Relaxed crystal structures

CuFe7Zr8F48 (C2/m), relaxed in r2SCAN+U:
{"group": "C2/m", "cell": {"a": 19.525, "b": 11.485, "c": 11.214, "beta": 124.82}, "sites": [["Cu", "2a", 0, 0, 0], ["Fe", "2b", 0, 0.5, 0], ["Fe", "2c", 0, 0, 0.5], ["Fe", "2d", 0, 0.5, 0.5], ["Fe", "4e", 0.25, 0.25, 0], ["Fe", "4f", 0.25, 0.25, 0.5], ["Zr", "4i", 0.2492, 0, 0.7517], ["Zr", "4i", 0.2521, 0, 0.2577], ["Zr", "8j", 0.0009, 0.2456, 0.2467], ["F", "4i", 0.127, 0, 0.6706], ["F", "4i", 0.1332, 0, 0.1823], ["F", "4i", 0.3718, 0, 0.836], ["F", "4i", 0.3774, 0, 0.3457], ["F", "8j", 0.0168, 0.3695, 0.3861], ["F", "8j", 0.018, 0.1202, 0.8979], ["F", "8j", 0.0188, 0.3698, 0.897], ["F", "8j", 0.021, 0.1221, 0.3913], ["F", "8j", 0.1219, 0.2415, 0.8396], ["F", "8j", 0.1232, 0.246, 0.3294], ["F", "8j", 0.2247, 0.3763, 0.5934], ["F", "8j", 0.2297, 0.1247, 0.6112], ["F", "8j", 0.2307, 0.3768, 0.1013], ["F", "8j", 0.2364, 0.1246, 0.1197]]}

Fe7PtZr8F48 (C2/m), relaxed in r2SCAN+U:
{"group": "C2/m", "cell": {"a": 19.085, "b": 11.549, "c": 11.112, "beta": 123.17}, "sites": [["Pt", "2a", 0, 0, 0], ["Fe", "2b", 0, 0.5, 0], ["Fe", "2c", 0, 0, 0.5], ["Fe", "2d", 0, 0.5, 0.5], ["Fe", "4e", 0.25, 0.25, 0], ["Fe", "4f", 0.25, 0.25, 0.5], ["Zr", "4i", 0.2488, 0, 0.7512], ["Zr", "4i", 0.2552, 0, 0.2681], ["Zr", "8j", 0.0023, 0.249, 0.2515], ["F", "4i", 0.1257, 0, 0.6731], ["F", "4i", 0.1525, 0, 0.2625], ["F", "4i", 0.3726, 0, 0.8347], ["F", "4i", 0.3801, 0, 0.3399], ["F", "8j", 0.0208, 0.3701, 0.3917], ["F", "8j", 0.0208, 0.1223, 0.8979], ["F", "8j", 0.0187, 0.3699, 0.8953], ["F", "8j", 0.0217, 0.1233, 0.3918], ["F", "8j", 0.1217, 0.2457, 0.8344], ["F", "8j", 0.1237, 0.2454, 0.3218], ["F", "8j", 0.2106, 0.3689, 0.5838], ["F", "8j", 0.2299, 0.1228, 0.6105], ["F", "8j", 0.2315, 0.3771, 0.1018], ["F", "8j", 0.2305, 0.1219, 0.1196]]}
